Relaxed structures from a DFT study of these cases:
- the reaction Hf(C2H5)* + F* + C2H6(g) → Hf(C2H5)2* + HF(g) at a top Hf atom (originally bonded to 6 F) on amorphous HfF4
- the reaction Hf(C2H5)2* + 2 F* → Hf vacancy + HfF2(C2H5)2(g) at a top Hf atom (originally bonded to 6 F) on amorphous HfF4
- the reaction Hf* + 4 F* → Hf vacancy + HfF4(g) at a top Hf atom (originally bonded to 6 F) on amorphous HfF4
- the reaction Hf* + 4 F* + 2 C2H6(g) → Hf vacancy + HfF2(C2H5)2(g) + 2 HF(g) at a top Hf atom (originally bonded to 6 F) on amorphous HfF4
- the reaction Hf(C2H5)* + F* + Zn(C2H5)2(g) → Hf(C2H5)2* + ZnF(C2H5)(g) at a top Hf atom (originally bonded to 6 F) on amorphous HfF4
- the reaction Hf* + 4 F* + 2 Zn(C2H5)2(g) → Hf vacancy + HfF2(C2H5)2(g) + 2 ZnF(C2H5)(g) at a top Hf atom (originally bonded to 6 F) on amorphous HfF4
- a top Hf atom (originally bonded to 6 F) carrying 1 C2H5 (the surface has 1 F fewer) on amorphous HfF4
- a top Hf atom (originally bonded to 6 F) carrying 2 C2H5 (the surface has 2 F fewer) on amorphous HfF4

They can include metastable forms and reference structures, such as a clean host or a free molecule. Learned potentials proposed many of the starting structures, and made any amorphous part.

A slab (C4F82H10Hf21), relaxed in r2SCAN+rVV10 with the first 41 atoms held:
117
Lattice="11.8 0 0 0 11.8 0 0 0 30" pbc="T T F"
F 5.717 9.584 6
F 1.492 7.548 6.907
F 9.397 2.659 7.144
F 1.214 11.111 7.293
F 5.964 4.958 7.647
F 2.848 3.16 7.697
F 9.274 11.02 7.718
F 5.382 11.571 7.737
F 3.58 6.214 7.822
F 3.494 8.928 7.803
Hf 5.394 9.531 7.841
F 5.854 7.575 8.051
F 11.416 1.073 8.326
F 5.754 2.096 8.572
F 0.294 3.442 8.555
F 7.288 9.639 8.612
F 8.407 6.707 8.658
Hf 2.073 7.484 8.687
Hf 10.201 2.698 8.822
F 10.072 4.825 8.817
F 11.653 7.276 8.796
F 3.118 0.094 8.944
F 1.584 5.478 9.087
Hf 5.205 5.897 9.073
Hf 1.021 11.507 9.11
F 1.482 9.423 9.271
Hf 2.189 3.504 9.42
Hf 8.826 10.73 9.517
Hf 5.036 0.693 9.615
F 9.318 0.978 9.594
F 9.474 8.8 9.646
Hf 9.971 6.732 9.745
F 4.931 10.3 9.732
F 11.016 10.793 9.744
F 8.427 3.249 9.844
F 3.878 7.447 9.807
F 1.375 1.622 9.867
F 7.02 11.754 9.894
F 3.743 4.77 10.005
F 3.712 2.307 10.123
F 6.196 4.356 10.172
F 6.234 6.864 10.554
F 10.854 2.777 10.88
F 1.627 7.314 10.854
F 10.922 5.344 11.006
F 1.73 11.208 11.123
F 6.033 1.942 11.168
F 11.069 7.804 11.21
F 1.277 3.822 11.303
F 8.694 6.626 11.325
F 7.455 8.945 11.429
F 4.166 0.22 11.479
Hf 7.344 3.425 11.557
F 9.033 11.052 11.605
F 8.419 1.671 12.034
F 11.297 0.406 12.118
F 9.155 4.11 12.231
F 6.859 5.193 12.414
Hf 7.048 7.338 12.433
Hf 11.328 3.983 12.494
F 2.277 9.207 12.479
Hf 0.753 7.762 12.619
F 11.571 9.586 12.824
F 4.643 10.037 12.843
Hf 2.903 11.11 12.78
F 0.588 5.716 12.882
F 5.121 7.015 12.944
F 2.358 1.303 13.031
Hf 9.682 0.484 13.123
F 3.983 4.414 13.307
F 2.528 6.925 13.435
F 10.507 2.38 13.464
F 6.787 2.962 13.513
F 10.741 7.365 13.581
F 1.103 3.361 13.742
F 4.621 1.484 13.767
F 8.296 6.858 13.889
F 6.758 8.861 13.854
F 6.554 11.56 13.906
F 9.494 10.423 14.066
F 1.319 10.999 14.101
Hf 3.067 2.818 14.324
F 10.489 4.831 14.256
F 8.386 1.204 14.626
Hf 3.987 6.235 14.693
F 0.919 8.458 14.663
F 10.973 0.272 14.769
F 3.641 11.014 14.758
F 4.345 8.389 14.896
Hf 5.482 10.064 14.872
Hf 11.429 10.06 14.911
Hf 6.375 1.65 15.038
F 5.766 5.709 15.096
F 2.784 4.6 15.323
Hf 10.11 6.494 15.409
F 4.848 2.988 15.506
F 2.419 1.85 15.795
F 10.258 8.539 15.756
H 0.872 5.787 16.027
F 5.579 0.096 16.063
H 7.836 5.184 16.098
F 3.415 6.707 16.43
F 6.357 9.447 16.425
F 7.14 2.378 16.588
C 8.403 5.958 16.633
H 7.722 6.823 16.634
C 0.003 6.009 16.661
F 0.225 10.403 16.655
H 11.519 5.027 17.082
H 0.825 7.894 17.38
C 0.417 6.967 17.785
H 9.244 4.558 18.087
C 8.687 5.497 18.07
H 1.189 6.532 18.422
H 11.374 7.235 18.427
H 7.759 5.328 18.622
H 9.267 6.23 18.636

A slab (C4F82H10Hf21), relaxed in r2SCAN+rVV10 with the first 41 atoms held:
117
Lattice="11.8 0 0 0 11.8 0 0 0 30" pbc="T T F"
F 5.717 9.584 6
F 1.492 7.548 6.907
F 9.397 2.659 7.144
F 1.214 11.111 7.293
F 5.964 4.958 7.647
F 2.848 3.16 7.697
F 9.274 11.02 7.718
F 5.382 11.571 7.737
F 3.58 6.214 7.822
F 3.494 8.928 7.803
Hf 5.394 9.531 7.841
F 5.854 7.575 8.051
F 11.416 1.073 8.326
F 5.754 2.096 8.572
F 0.294 3.442 8.555
F 7.288 9.639 8.612
F 8.407 6.707 8.658
Hf 2.073 7.484 8.687
Hf 10.201 2.698 8.822
F 10.072 4.825 8.817
F 11.653 7.276 8.796
F 3.118 0.094 8.944
F 1.584 5.478 9.087
Hf 5.205 5.897 9.073
Hf 1.021 11.507 9.11
F 1.482 9.423 9.271
Hf 2.189 3.504 9.42
Hf 8.826 10.73 9.517
Hf 5.036 0.693 9.615
F 9.318 0.978 9.594
F 9.474 8.8 9.646
Hf 9.971 6.732 9.745
F 4.931 10.3 9.732
F 11.016 10.793 9.744
F 8.427 3.249 9.844
F 3.878 7.447 9.807
F 1.375 1.622 9.867
F 7.02 11.754 9.894
F 3.743 4.77 10.005
F 3.712 2.307 10.123
F 6.196 4.356 10.172
F 6.232 6.861 10.561
F 10.851 2.782 10.879
F 1.627 7.337 10.854
F 10.907 5.338 10.997
F 1.751 11.204 11.122
F 6.022 1.928 11.162
F 1.275 3.837 11.3
F 8.679 6.611 11.321
F 11.053 7.779 11.253
F 4.185 0.219 11.471
F 7.447 8.923 11.48
Hf 7.335 3.406 11.552
F 9.033 11.043 11.602
F 8.407 1.653 12.029
F 11.296 0.415 12.103
F 9.131 4.094 12.212
F 6.833 5.161 12.424
Hf 7.038 7.299 12.445
Hf 11.313 4 12.498
F 2.33 9.214 12.48
Hf 0.781 7.787 12.629
F 11.62 9.613 12.804
Hf 2.93 11.127 12.78
F 0.566 5.749 12.868
F 5.104 6.983 12.924
F 4.685 10.056 12.851
F 2.362 1.345 12.953
Hf 9.689 0.484 13.116
F 3.996 4.385 13.299
F 10.496 2.386 13.459
F 6.739 2.907 13.501
F 2.529 6.902 13.452
F 1.094 3.372 13.742
F 10.79 7.456 13.678
F 4.573 1.35 13.804
F 8.313 6.744 13.879
F 6.756 8.771 13.915
F 9.533 10.422 14.048
F 1.318 11.097 14.043
F 6.59 11.488 13.954
F 10.437 4.872 14.177
Hf 3.052 2.796 14.299
F 8.377 1.208 14.615
F 1.015 8.542 14.646
Hf 3.995 6.195 14.691
F 10.962 0.3 14.777
F 3.592 10.893 14.781
F 4.325 8.331 14.881
Hf 5.457 10.008 14.894
Hf 11.482 10.097 14.906
Hf 6.359 1.575 15.024
F 5.804 5.726 15.08
F 2.779 4.572 15.311
Hf 10.021 6.568 15.404
F 4.856 2.96 15.45
F 2.407 1.82 15.764
F 10.362 8.614 15.798
H 0.82 6.293 15.923
F 5.52 0.04 16.055
H 7.597 4.764 16.086
H 9.34 4.639 16.32
F 3.481 6.638 16.454
F 6.277 9.39 16.475
F 7.081 2.235 16.627
C 11.776 6.016 16.579
F 0.336 10.481 16.621
H 0.065 4.925 16.675
C 8.401 5.096 16.739
H 7.472 7.083 16.682
C 8.44 6.62 16.853
H 8.324 4.567 17.69
H 8.841 6.951 17.817
C 0.18 6.687 17.945
H 0.099 7.775 17.88
H 1.165 6.462 18.36
H 11.233 6.35 18.668

A slab (C4F82H10Hf21), relaxed in r2SCAN+rVV10 with the first 41 atoms held:
117
Lattice="11.8 0 0 0 11.8 0 0 0 30" pbc="T T F"
F 5.717 9.584 6
F 1.492 7.548 6.907
F 9.397 2.659 7.144
F 1.214 11.111 7.293
F 5.964 4.958 7.647
F 2.848 3.16 7.697
F 9.274 11.02 7.718
F 5.382 11.571 7.737
F 3.58 6.214 7.822
F 3.494 8.928 7.803
Hf 5.394 9.531 7.841
F 5.854 7.575 8.051
F 11.416 1.073 8.326
F 5.754 2.096 8.572
F 0.294 3.442 8.555
F 7.288 9.639 8.612
F 8.407 6.707 8.658
Hf 2.073 7.484 8.687
Hf 10.201 2.698 8.822
F 10.072 4.825 8.817
F 11.653 7.276 8.796
F 3.118 0.094 8.944
F 1.584 5.478 9.087
Hf 5.205 5.897 9.073
Hf 1.021 11.507 9.11
F 1.482 9.423 9.271
Hf 2.189 3.504 9.42
Hf 8.826 10.73 9.517
Hf 5.036 0.693 9.615
F 9.318 0.978 9.594
F 9.474 8.8 9.646
Hf 9.971 6.732 9.745
F 4.931 10.3 9.732
F 11.016 10.793 9.744
F 8.427 3.249 9.844
F 3.878 7.447 9.807
F 1.375 1.622 9.867
F 7.02 11.754 9.894
F 3.743 4.77 10.005
F 3.712 2.307 10.123
F 6.196 4.356 10.172
F 6.238 6.861 10.557
F 10.849 2.782 10.879
F 1.626 7.338 10.854
F 10.905 5.338 10.996
F 1.752 11.203 11.123
F 6.021 1.925 11.162
F 1.273 3.842 11.297
F 8.679 6.61 11.322
F 11.051 7.778 11.258
F 4.187 0.219 11.472
F 7.448 8.918 11.495
Hf 7.334 3.403 11.551
F 9.034 11.04 11.603
F 8.407 1.649 12.03
F 11.295 0.418 12.102
F 9.126 4.093 12.209
F 6.827 5.158 12.42
Hf 7.036 7.289 12.449
Hf 11.309 4.003 12.499
F 2.335 9.212 12.48
Hf 0.783 7.788 12.63
F 11.628 9.617 12.805
Hf 2.933 11.124 12.778
F 0.565 5.752 12.866
F 5.091 6.997 12.897
F 4.689 10.055 12.85
F 2.367 1.344 12.953
Hf 9.69 0.482 13.118
F 4.008 4.381 13.291
F 10.492 2.387 13.46
F 6.742 2.905 13.5
F 2.528 6.9 13.454
F 1.093 3.366 13.731
F 10.796 7.469 13.691
F 4.576 1.354 13.806
F 8.319 6.72 13.881
F 6.756 8.753 13.93
F 1.323 11.098 14.042
F 6.591 11.482 13.955
F 9.539 10.417 14.053
F 10.432 4.884 14.162
Hf 3.052 2.8 14.294
F 8.375 1.204 14.618
F 1.023 8.54 14.649
Hf 4.01 6.194 14.674
F 10.966 0.3 14.774
F 3.595 10.894 14.779
F 4.317 8.331 14.873
Hf 5.457 10.005 14.894
Hf 11.491 10.097 14.909
Hf 6.358 1.577 15.025
F 5.834 5.739 15.014
F 2.766 4.588 15.285
F 4.856 2.971 15.446
Hf 9.995 6.581 15.405
F 2.409 1.833 15.766
F 10.386 8.614 15.823
H 0.759 6.262 16.036
F 5.522 0.041 16.055
H 0.025 3.787 16.2
H 9.204 4.665 16.181
H 7.46 4.792 16.224
F 3.561 6.602 16.461
F 6.262 9.39 16.483
F 7.077 2.243 16.626
C 11.683 5.928 16.622
H 7.45 7.13 16.632
F 0.356 10.5 16.613
C 8.348 5.133 16.749
C 8.403 6.656 16.849
C 0.087 4.473 17.05
H 1.06 4.314 17.521
H 11.696 6.586 17.506
H 8.428 4.613 17.702
H 11.125 4.163 17.768
H 8.767 6.996 17.821

A slab (C4F82H10Hf21), relaxed in r2SCAN+rVV10 with the first 41 atoms held:
117
Lattice="11.8 0 0 0 11.8 0 0 0 30" pbc="T T F"
F 5.717 9.584 6
F 1.492 7.548 6.907
F 9.397 2.659 7.144
F 1.214 11.111 7.293
F 5.964 4.958 7.647
F 2.848 3.16 7.697
F 9.274 11.02 7.718
F 5.382 11.571 7.737
F 3.58 6.214 7.822
F 3.494 8.928 7.803
Hf 5.394 9.531 7.841
F 5.854 7.575 8.051
F 11.416 1.073 8.326
F 5.754 2.096 8.572
F 0.294 3.442 8.555
F 7.288 9.639 8.612
F 8.407 6.707 8.658
Hf 2.073 7.484 8.687
Hf 10.201 2.698 8.822
F 10.072 4.825 8.817
F 11.653 7.276 8.796
F 3.118 0.094 8.944
F 1.584 5.478 9.087
Hf 5.205 5.897 9.073
Hf 1.021 11.507 9.11
F 1.482 9.423 9.271
Hf 2.189 3.504 9.42
Hf 8.826 10.73 9.517
Hf 5.036 0.693 9.615
F 9.318 0.978 9.594
F 9.474 8.8 9.646
Hf 9.971 6.732 9.745
F 4.931 10.3 9.732
F 11.016 10.793 9.744
F 8.427 3.249 9.844
F 3.878 7.447 9.807
F 1.375 1.622 9.867
F 7.02 11.754 9.894
F 3.743 4.77 10.005
F 3.712 2.307 10.123
F 6.196 4.356 10.172
F 6.262 6.85 10.536
F 10.851 2.781 10.88
F 1.643 7.337 10.861
F 10.899 5.328 10.996
F 1.741 11.211 11.125
F 6.02 1.923 11.169
F 1.282 3.828 11.305
F 8.66 6.616 11.301
F 11.063 7.767 11.269
F 4.174 0.234 11.474
Hf 7.341 3.397 11.539
F 7.413 8.9 11.552
F 9.03 11.037 11.601
F 8.411 1.645 12.024
F 11.295 0.412 12.098
F 9.131 4.088 12.226
F 6.84 5.154 12.388
Hf 11.314 4.004 12.499
Hf 6.988 7.267 12.489
F 2.345 9.221 12.485
Hf 0.803 7.795 12.634
F 4.953 7.127 12.683
F 0.578 5.749 12.842
F 11.635 9.618 12.8
Hf 2.914 11.147 12.781
F 4.671 10.093 12.868
F 2.388 1.379 12.978
Hf 9.691 0.48 13.114
F 4.159 4.419 13.273
F 10.509 2.381 13.458
F 6.774 2.92 13.504
F 2.514 6.898 13.528
F 1.111 3.389 13.745
F 10.87 7.471 13.724
F 4.595 1.41 13.817
F 8.452 6.865 13.802
F 6.689 8.758 13.962
F 9.535 10.414 14.037
F 1.3 11.128 14.033
F 6.58 11.488 13.983
F 10.455 4.871 14.192
Hf 3.081 2.866 14.288
F 6.117 6.148 14.535
Hf 4.155 6.232 14.528
F 8.376 1.21 14.616
F 1.051 8.587 14.661
F 10.948 0.298 14.782
F 3.568 10.936 14.789
F 4.237 8.349 14.861
Hf 5.416 10.025 14.911
Hf 11.478 10.094 14.905
Hf 6.368 1.593 15.029
F 2.802 4.699 15.179
F 4.906 3.059 15.426
H 8.177 4.873 15.449
Hf 10.004 6.574 15.398
F 2.48 1.926 15.787
F 10.354 8.617 15.806
H 0.803 6.203 15.914
F 5.5 0.075 16.061
F 4.217 6.346 16.409
C 8.274 5.105 16.529
F 6.153 9.393 16.525
F 7.08 2.235 16.644
C 11.75 6.001 16.585
H 7.456 7.137 16.584
F 0.327 10.494 16.619
H 11.78 4.91 16.716
C 8.386 6.616 16.806
H 9.124 4.526 16.916
H 7.384 4.649 16.965
H 8.668 6.805 17.844
H 0.17 7.795 17.824
C 0.187 6.707 17.927
H 1.154 6.441 18.362
H 11.218 6.444 18.656
